Relaxed structures: Cmc21 Bi2SiO5(100) on P2/c GdTaO4(001)

1 cell of Bi2SiO5(100) on 1 of GdTaO4(001), with [001] along [100]; the film is strained by −0.1% and −3.2% in the plane and +1.2% along its normal. The learned potential PET-MAD placed the film on the substrate, for up to three pairs of terminations. DFT then relaxed up to 6 Å on each side of the interface, with the rest of the substrate held and the rest of the film rigid, and the same atoms of each slab alone.

The strained slab of Cmc21 Bi2SiO5(100) alone (12 Bi, 30 O and 6 Si atoms), relaxed in r2SCAN+rVV10:
48
Lattice="5.141 0 0 0 5.4617 0 0 0 35.84" pbc="T T F"
O 1.002 1.242 6.798
O 3.573 2.534 6.798
Bi 2.842 0.849 7.687
Bi 0.272 2.926 7.687
O 4.752 1.332 9.203
O 2.182 2.444 9.202
O 3.936 4.4 9.99
O 1.365 4.837 9.99
Si 5.061 0.151 10.254
Si 2.491 3.625 10.254
O 5.006 0.653 11.787
O 2.435 3.121 11.787
Bi 2.59 0.663 12.785
Bi 0.02 3.108 12.783
O 1.237 1.849 14.086
O 3.807 1.925 14.085
O 1.237 4.578 14.101
O 3.808 4.655 14.101
Bi 0.02 0.379 15.403
Bi 2.59 3.392 15.402
O 2.302 0.104 16.52
O 4.871 3.671 16.525
Si 2.426 0.883 17.921
O 3.856 1.693 17.923
O 1.286 2.079 17.924
Si 4.997 2.889 17.924
O 2.301 0.098 19.317
O 4.87 3.671 19.322
Bi 0.02 0.378 20.441
Bi 2.59 3.394 20.442
O 1.237 4.58 21.743
O 3.807 4.656 21.742
O 1.237 1.847 21.759
O 3.808 1.924 21.759
Bi 2.59 0.661 23.059
Bi 0.02 3.11 23.06
O 4.987 0.642 24.063
O 2.417 3.142 24.06
Si 5.056 0.147 25.597
Si 2.485 3.635 25.597
O 3.944 4.385 25.865
O 1.373 4.858 25.865
O 4.742 1.332 26.64
O 2.173 2.451 26.641
Bi 2.818 0.858 28.146
Bi 0.246 2.921 28.145
O 0.994 1.25 29.058
O 3.564 2.529 29.058
